Relaxed structures: amorphous Ta77Zr18Bi5 oxide

A learned potential made each cell by melting and quenching, and DFT then relaxed it at 0 K.

A cell of the glass, with its volume free (BiO71Ta23Zr6), relaxed in r2SCAN+rVV10:
101
Lattice="10.9867 0 0 0 10.9867 0 0 0 10.9867" pbc="T T T"
O 6.193 2.609 0.03
O 5.386 6.313 0.08
Ta 5.582 0.717 0.217
Ta 4.318 7.996 0.236
Ta 9.05 7.916 0.503
Ta 5.56 4.409 0.585
O 1.607 10.522 0.561
O 0.891 2.619 0.737
O 7.23 0.261 0.885
O 4.831 9.943 0.889
O 8.938 6.138 1.105
O 2.89 8.637 1.439
O 7.689 8.727 1.587
Ta 1.158 7.934 1.748
Ta 3.132 10.724 1.686
O 10.073 0.741 1.838
O 6.962 4.633 1.816
O 4.241 4.081 1.926
O 5.184 7.627 1.993
O 4.458 1.307 2.077
O 10.177 8.237 2.057
Ta 0.092 2.223 2.446
O 9.713 3.506 2.442
Zr 8.437 10.782 2.405
O 1.545 6.346 2.533
O 2.021 1.106 2.782
Ta 8.641 5.091 2.773
Ta 3.311 2.771 2.942
O 1.565 3.631 3.097
Ta 6.437 8.085 3.247
O 0.991 9.061 3.284
O 7.451 1.169 3.445
O 3.373 9.991 3.487
O 10.243 5.866 3.601
O 7.911 6.963 3.554
O 6.171 9.875 3.874
O 8.926 9.694 4.11
Zr 10.194 7.925 4.188
O 10.937 1.419 4.299
O 7.852 4.446 4.335
Ta 1.236 5.453 4.375
O 3.79 3.05 4.628
Zr 1.539 10.752 4.579
O 5.148 7.668 4.659
O 3.004 5.728 4.904
O 4.462 0.621 4.992
Ta 6.424 0.823 4.986
O 0.686 7.005 5.248
Ta 4.404 9.509 5.233
O 0.605 4.058 5.511
O 0.052 9.688 5.457
O 6.293 2.535 5.646
O 9.1 2.839 5.907
O 2.678 9.775 5.874
O 7.898 0.296 6.032
O 1.742 1.422 6.012
O 9.096 8.008 5.965
O 6.007 5.227 6.147
Ta 9.314 10.078 6.147
Ta 10.875 2.409 6.177
Ta 7.524 4.048 6.181
Zr 4.354 6.261 6.315
O 5.67 10.318 6.532
Bi 3.631 2.089 6.726
O 4.35 8.266 6.898
O 8.749 5.428 7.091
O 10.24 0.482 7.174
O 3.303 4.394 7.333
Ta 9.015 7.173 7.705
O 7.027 7.367 7.69
O 7.277 3.208 7.905
O 0.01 2.952 7.954
O 2.378 6.822 8.043
O 9.008 9.368 7.963
O 3.352 0.085 8.142
Zr 4.834 9.713 8.329
O 10.798 7.294 8.378
O 4.836 6.105 8.456
O 0.882 9.729 8.908
Ta 3.075 5.153 9.029
O 2.187 2.128 9.129
Ta 9.831 10.767 9.142
Ta 6.455 6.597 9.319
Ta 1.431 7.901 9.266
O 8.487 0.991 9.4
O 5.789 0.195 9.454
Ta 2.133 0.264 9.663
Zr 7.873 2.919 9.683
O 1.329 4.743 9.696
O 8.413 7.209 9.718
O 3.206 9.133 9.733
O 0.199 0.955 9.825
O 5.692 8.394 9.838
Ta 0.505 3.039 9.851
O 6.958 4.85 9.983
O 9.674 3.487 10.226
O 4.135 4.156 10.198
O 2.903 6.82 10.517
O 9.492 9.631 10.627
O 3.543 0.832 10.886
O 0.375 7.646 10.935

A cell of the glass, with its volume free (Bi2O68Ta22Zr5), relaxed in r2SCAN+rVV10:
97
Lattice="10.8629 0 0 0 10.8629 0 0 0 10.8629" pbc="T T T"
Ta 9.276 1.448 0.102
O 6.201 4.101 0.548
O 0.046 0.626 0.594
O 10.153 9.038 0.641
O 2.87 10.595 0.648
Ta 7.296 5.717 0.757
O 7.897 0.363 0.887
O 4.265 8.291 0.85
O 3.303 5.909 1.093
Ta 8.083 9.189 1.052
Ta 1.089 9.989 1.137
O 8.558 7.27 1.163
O 3.735 3.049 1.272
Ta 2.263 4.212 1.338
O 1.419 8.092 1.55
Zr 4.761 10.377 1.638
Ta 10.68 7.119 1.678
O 0.999 2.819 1.871
O 5.764 6.412 2.001
O 6.479 9.308 2.024
O 9.311 2.025 2.228
O 0.742 5.497 2.217
O 5.871 1.326 2.465
O 7.88 5.162 2.546
Ta 4.035 7.322 2.621
O 3.539 0.819 2.738
O 8.982 9.98 2.74
O 1.379 10.515 2.837
Ta 4.436 2.639 3.106
O 3.762 9.22 3.105
Zr 7.748 0.854 3.225
O 10.074 7.781 3.283
Ta 10.86 2.344 3.409
O 2.793 4.051 3.362
O 5.518 4.047 3.543
O 2.507 6.754 3.572
Ta 6.575 5.759 3.843
O 4.969 6.834 4.225
O 7.524 7.414 4.235
O 0.073 3.968 4.301
Ta 2.878 10.839 4.342
O 1.48 1.544 4.383
Ta 1.549 5.33 4.356
Ta 8.64 8.861 4.35
O 7.517 2.369 4.511
O 7.477 10.323 4.682
O 9.995 1.073 4.776
O 4.12 1.796 4.851
O 1.249 9.798 5.06
O 0.554 6.67 5.299
O 7.14 4.948 5.46
O 4.187 9.836 5.451
O 2.572 5.109 5.933
O 9.633 8.682 5.899
Ta 0.52 0.686 6.094
Ta 7.108 3.133 6.159
Ta 0.735 8.313 6.223
O 2.458 0.72 6.334
O 5.002 3.807 6.57
O 6.162 1.548 6.809
O 2.498 8.315 6.827
O 8.784 2.926 6.941
Zr 4.151 1.801 7.011
O 4.716 6.801 7.001
Ta 4.459 8.782 7.011
Ta 3.907 5.141 7.32
O 0.225 10.103 7.333
O 0.379 2.021 7.417
O 6.233 9.129 7.502
O 2.785 3.365 7.855
O 0.24 7.352 7.931
O 4.168 10.699 7.948
O 7.025 4.151 8.159
O 0.086 4.532 8.219
Zr 9.006 3.804 8.768
O 2.712 6.199 8.773
Ta 1.328 2.72 8.932
Bi 6.635 10.757 8.861
O 3.918 8.517 9.038
O 4.953 2.116 9.094
Ta 0.88 5.998 9.064
O 4.683 4.892 9.191
Bi 10.094 9.22 9.176
O 2.237 1.163 9.326
O 9.274 0.344 9.414
Ta 6 3.517 9.627
Ta 3.196 10.262 9.613
O 10.417 2.752 9.94
O 1.409 9.474 9.865
O 7.816 2.489 9.964
O 7.676 9.182 10.09
O 1.718 4.192 10.312
O 8.511 5.101 10.274
O 6.252 6.728 10.333
Zr 4.316 6.853 10.28
O 5.021 10.576 10.432
O 0.044 6.556 10.588

A cell of the glass, with its volume free (BiO69Ta23Zr5), relaxed in r2SCAN+rVV10:
98
Lattice="10.7849 0 0 0 10.7849 0 0 0 10.7849" pbc="T T T"
O 7.544 4.291 0.044
Ta 8.191 2.163 0.064
O 2.138 4.283 0.217
O 6.25 6.4 0.16
O 2.045 7.334 0.202
Ta 3.17 5.81 0.346
O 1.811 10.047 0.271
O 8.838 6.398 0.461
O 10.499 4.454 0.682
Ta 5.853 8.262 0.689
O 4.294 0.353 0.851
O 0.643 1.668 0.917
Ta 10.677 10.626 0.901
O 4.439 3.321 1.011
O 6.491 1.711 1.118
Ta 1.069 3.367 1.597
O 6.816 9.654 1.576
Ta 7.55 5.641 1.788
O 4.21 8.578 1.818
Ta 3.137 10.105 1.823
O 8.623 2.475 1.853
O 4.153 5.784 1.902
O 6.694 7.289 2.364
O 9.462 10.285 2.355
O 2.581 2.621 2.539
O 6.421 4.277 2.499
O 1.068 10.157 2.607
O 1.846 5.146 2.827
Ta 6.942 2.078 2.957
Zr 4.242 3.937 3.045
O 8.868 5.223 3.098
O 10.783 3.169 3.218
O 8.935 8.01 3.23
O 0.671 7.593 3.329
Ta 7.444 9.25 3.31
O 5.145 2.173 3.372
O 3.408 0.097 3.479
O 7.25 0.38 3.583
Ta 10.429 9.163 3.696
O 5.779 8.982 4.242
Ta 1.723 6.346 4.251
Bi 2.012 1.385 4.412
O 7.961 2.977 4.421
Ta 9.735 4.09 4.45
O 2.821 8.226 4.642
O 2.99 3.348 4.909
O 8.798 9.704 4.883
O 5.372 4.119 4.989
O 3.613 5.942 4.968
O 0.391 5.182 5.078
Ta 4.646 7.763 5.111
O 0.392 9.683 5.431
O 6.253 6.787 5.554
O 10.188 2.798 5.813
O 8.291 4.925 5.902
Ta 6.894 3.379 6.01
O 6.163 1.649 6.071
O 1.03 7.185 6.084
O 2.739 0.157 6.24
Ta 3.918 4.142 6.365
Zr 2.029 9.003 6.657
O 4.308 8.449 6.813
Zr 9.378 9.513 6.832
Ta 7.525 6.378 6.908
O 8.977 7.481 6.853
O 3.816 2.536 7.266
O 5.811 4.65 7.286
O 2.475 4.983 7.326
O 7.211 9.544 7.409
O 7.89 2.78 7.522
O 9.101 0.575 7.603
Ta 0.952 6.041 7.61
Zr 6.965 0.806 7.71
Zr 10.061 2.472 7.749
O 1.124 1.638 8.009
O 10.552 4.57 8.017
O 0.247 9.053 7.955
Ta 2.869 0.975 8.072
O 6.144 6.992 8.215
O 5.007 10.753 8.241
O 2.169 7.422 8.304
Ta 5.557 8.901 8.529
O 8.001 5.439 8.635
O 2.444 9.899 8.598
O 0.065 6.6 9.333
O 5.501 3.386 9.409
Ta 6.144 5.126 9.416
O 9.4 3.117 9.646
O 4.238 5.623 9.621
O 6.809 1.348 9.654
Ta 1.279 8.593 9.712
O 3.283 1.692 9.754
Ta 9.573 5.188 10.007
O 4.469 8.395 10.009
O 6.829 8.974 9.958
O 9.275 0.636 10.643
O 10.428 9.051 10.608
Ta 4.938 2.003 10.673

A cell of the glass, with its volume free (Bi2O68Ta22Zr5), relaxed in r2SCAN+rVV10:
97
Lattice="11.2941 0 0 0 11.2941 0 0 0 11.2941" pbc="T T T"
O 10.943 2.855 0.079
Zr 9.731 0.963 0.218
O 5.037 4.051 0.289
Ta 6.193 11.243 0.286
O 5.136 1.424 0.383
O 9.54 6.945 0.405
O 0.386 0.571 0.873
Ta 1.327 2.256 1.088
O 8.415 2.168 1.264
O 6.466 6.303 1.478
O 9.643 10.492 1.538
O 0.455 6.313 1.681
O 1.703 4.013 1.86
O 6.252 10.485 2.063
O 9.268 4.579 2.152
Ta 9.979 6.266 2.293
O 2.41 1.369 2.399
O 3.995 5.773 2.37
Ta 2.109 5.766 2.574
O 9.044 7.905 2.812
Ta 8.4 2.941 2.943
O 2.045 7.721 3.013
Ta 9.604 9.642 3.162
O 10.21 2.049 3.277
O 6.931 4.254 3.285
Ta 5.762 5.728 3.253
O 7.377 1.508 3.714
Ta 6.427 11.119 3.838
O 0.021 9.513 3.913
O 2.735 10.347 3.95
O 4.833 0.875 3.958
O 10.441 6.036 4.145
Ta 2.927 0.951 4.175
O 8.282 10.413 4.205
O 1.887 5.38 4.369
O 6.127 7.155 4.359
O 2.864 2.88 4.515
Ta 1.822 8.808 4.524
O 4.762 4.953 4.757
O 1.012 0.972 4.863
O 8.997 3.426 4.939
O 5.719 9.759 4.929
Ta 10.803 2.013 5.096
O 3.46 7.931 5.229
O 0.27 3.596 5.65
Ta 3.269 4.297 5.591
Zr 0.184 5.652 5.815
O 0.804 7.614 5.76
Ta 5.169 8.148 5.903
O 3.391 0.799 6.233
O 9.792 1.081 6.427
O 6.551 2.625 6.493
Ta 8.082 3.667 6.541
O 1.866 9.754 6.502
O 2.08 5.237 6.844
O 7.681 5.46 6.752
O 3.997 3.317 6.975
O 7.029 8.397 6.98
O 5.964 0.104 7.089
O 5.243 6.59 7.073
Ta 5.03 1.691 7.367
O 4.528 9.221 7.512
O 10.615 9.711 7.509
Zr 0.755 8.325 7.73
Ta 2.31 11.261 7.667
O 9.403 3.493 7.788
O 11.133 6.333 7.762
O 0.725 0.81 7.883
Ta 10.024 0.071 8.12
Ta 6.91 6.696 8.098
Zr 6.521 9.891 8.273
O 8.276 10.827 8.322
O 0.749 3.583 8.484
O 2.331 7.142 8.645
O 3.623 0.992 8.73
Ta 1.798 5.242 8.807
O 8.647 7.215 8.85
O 5.717 2.35 8.995
O 1.888 9.922 9.116
O 6.077 7.996 9.368
O 9.732 1.685 9.482
Ta 10.49 3.467 9.528
O 3.254 4.396 9.521
O 6.473 5.446 9.525
Bi 3.906 8.44 9.581
O 11.262 8.118 9.755
O 9.265 4.802 9.989
Ta 10.044 6.601 9.962
O 10.494 10.777 10.048
O 5.478 10.325 10.133
O 0.422 5.415 10.168
Zr 4.248 2.681 10.293
O 2.4 2.12 10.946
O 7.859 0.205 10.956
O 4.064 6.724 10.989
Bi 0.691 9.759 11.002
Ta 5.59 5.741 11.187

A cell of the glass, with its volume free (BiO71Ta23Zr6), relaxed in r2SCAN+rVV10:
101
Lattice="10.7728 0 0 0 10.7728 0 0 0 10.7728" pbc="T T T"
Zr 10.254 4.196 0.004
O 9.222 9.581 0.057
O 2.538 6.774 0.224
Ta 4.299 2.97 0.474
O 7.229 0.077 0.911
O 5.494 8.851 0.888
Ta 2.503 0.02 1.048
Ta 9.466 7.856 1.001
O 0.584 5.368 1.14
O 3.07 4.119 1.452
O 4.653 0.615 1.578
O 9.796 3.293 1.738
O 6.198 5.157 1.661
O 7.754 7.792 1.743
Ta 2.31 5.741 1.797
Ta 5.807 7.019 1.801
Bi 9.385 0.74 1.876
O 0.837 0.426 2.136
O 4.013 6.723 2.227
O 5.16 3.014 2.278
O 10.731 7.594 2.34
Ta 5.935 10.175 2.285
O 2.77 1.644 2.369
O 2.851 9.511 2.415
O 9.367 9.747 3.147
O 7.852 3.579 3.329
O 5.407 8.539 3.255
O 7.226 0.158 3.456
O 0.981 3.487 3.462
Ta 6.138 4.411 3.505
Ta 4.393 1.713 3.593
Ta 9.713 3.693 3.628
O 1.835 6.077 3.639
Ta 1.294 1.713 3.718
O 9.997 1.633 3.794
O 6.574 6.334 3.769
O 9.841 5.547 3.927
O 4.741 10.667 3.952
O 4.274 4.68 4.227
Ta 3.544 8.969 4.179
Ta 0.172 7.157 4.273
O 5.851 2.589 4.5
O 1.364 8.754 4.499
O 3.009 2.067 4.726
Ta 8.401 9.975 4.791
O 9.283 7.884 4.891
O 3.674 7.38 5.096
Ta 3.06 5.496 5.413
O 0.94 1.008 5.516
O 6.906 4.534 5.518
O 7.107 8.798 5.488
O 9.985 3.405 5.611
Zr 7.559 6.778 5.565
O 8.028 1.097 5.725
O 3.152 10.032 5.695
O 0.928 6.481 5.92
O 9.875 10.17 6.042
O 1.915 4.192 6.1
Zr 1.263 9.895 6.237
Ta 6.759 2.698 6.268
O 5.427 1.233 6.443
Zr 9.876 1.506 6.64
O 9.124 5.99 6.771
O 4.147 5.484 6.929
Zr 0.173 4.745 6.985
O 8.331 2.851 7.485
O 6.836 6.641 7.569
O 0.427 2.729 7.838
O 5.866 3.49 7.792
O 0.508 0.302 7.944
O 4.657 9.511 7.869
O 1.238 8.755 8.044
Ta 4.834 0.554 8.062
O 3.099 1.36 8.112
O 9.389 8.077 8.496
O 6.78 1.147 8.569
O 1.293 5.824 8.57
Ta 8.523 6.343 8.592
O 9.005 0.05 8.732
Zr 5.169 5.524 8.651
O 3.769 7.331 8.717
O 9.732 4.823 8.797
Ta 1.483 1.682 9.099
Ta 10.468 9.566 9.135
Ta 7.361 3.048 9.255
Ta 1.927 7.33 9.327
O 6.893 8.782 9.347
O 7.188 4.97 9.425
Ta 4.856 8.673 9.77
Ta 7.409 10.482 9.83
O 4.178 4.239 9.868
O 5.355 10.682 9.895
O 8.861 2.59 10.21
O 0.985 0.157 10.318
O 1.031 3.06 10.295
O 5.462 6.849 10.433
O 0.427 8.212 10.405
O 3.163 9.421 10.475
O 3.093 1.582 10.604
O 6.041 2.592 10.57
O 9.125 6.391 10.631

A cell of the glass, with its volume free (Bi2O68Ta22Zr5), relaxed in r2SCAN+rVV10:
97
Lattice="11.2374 0 0 0 11.2374 0 0 0 11.2374" pbc="T T T"
O 0.509 5.361 0.026
O 9.003 1.313 0.11
Zr 4.452 1.683 0.174
O 0.537 11.037 0.22
Ta 5.774 4.758 0.271
O 4.192 5.677 0.274
O 7.788 8.934 0.272
Ta 9.823 2.867 0.772
Ta 1.943 9.785 0.811
Bi 9.264 10.533 0.81
O 5.307 9.526 1.019
O 2.438 2.029 1.209
O 6.958 5.999 1.248
O 5.754 3.069 1.363
O 2.087 6.557 1.467
O 10.409 7.161 1.758
Ta 0.404 5.677 1.955
O 4.838 0.713 2.058
O 10.359 4.275 2.114
O 7.664 11.185 2.089
O 3.128 9.57 2.243
O 11.011 1.745 2.337
O 0.595 9.582 2.279
O 8.509 2.569 2.517
Zr 6.598 1.692 2.714
O 1.685 4.293 2.748
Ta 4.891 10.121 2.78
Ta 1.546 2.501 2.862
O 9.136 9.202 2.95
Ta 10.815 8.383 3.214
O 6.31 8.916 3.345
O 0.461 6.627 3.786
Ta 7.693 10.079 3.92
O 6.192 0.083 4.048
Ta 9.734 2.14 4.001
O 2.942 2.028 4.071
O 9.082 0.467 4.312
O 5.812 2.623 4.359
O 0.358 2.577 4.563
O 3.963 9.937 4.572
O 3.954 4.583 5.08
O 11.063 8.648 5.092
O 9.25 6.643 5.264
Ta 4.244 2.645 5.353
O 8.889 3.125 5.351
O 7.979 9.416 5.62
O 0.304 4.874 5.754
Ta 11.191 6.762 5.75
O 7.029 5.215 6.143
O 5.029 7.311 6.14
Ta 5.128 5.502 6.248
Ta 3.871 10.407 6.319
O 4.255 1.013 6.378
O 1.874 10.85 6.457
Ta 0.657 3.226 6.608
O 10.955 1.54 6.706
O 1.543 7.179 6.726
O 7.441 0.841 6.929
O 2.524 3.092 6.908
O 5.249 3.364 6.984
Ta 8.415 6.439 6.958
O 5.653 9.879 7.009
Bi 7.627 3.081 7.112
Ta 7.722 10.339 7.339
O 3.306 8.91 7.443
O 9.678 10.435 7.391
Ta 0.252 11.06 7.43
O 10.271 6.787 7.538
O 7.309 7.756 7.673
O 4.624 5.575 8.046
O 8.747 4.905 8.068
O 0.067 3.845 8.243
Zr 5.112 8.019 8.204
Ta 1.82 8.013 8.397
O 0.69 9.472 8.522
Zr 3.779 3.63 8.676
O 0.74 0.828 8.956
O 7.519 10.23 9.214
O 0.919 6.576 9.279
Zr 10.434 5.338 9.431
O 3.373 7.3 9.377
O 4.718 9.718 9.385
O 3.1 1.938 9.742
O 2.59 4.642 9.794
O 6.138 7.846 10.032
O 6.777 5.43 10.078
O 5.126 3.355 10.194
O 9.228 6.819 10.181
Ta 1.471 1.27 10.631
Ta 6.103 9.909 10.566
O 9.32 4.096 10.738
O 5.918 0.571 10.813
Ta 2.345 6.259 10.825
O 1.82 8.36 10.892
Ta 7.594 7.042 10.997
O 0.264 2.621 11.095
O 2.993 11.148 11.185
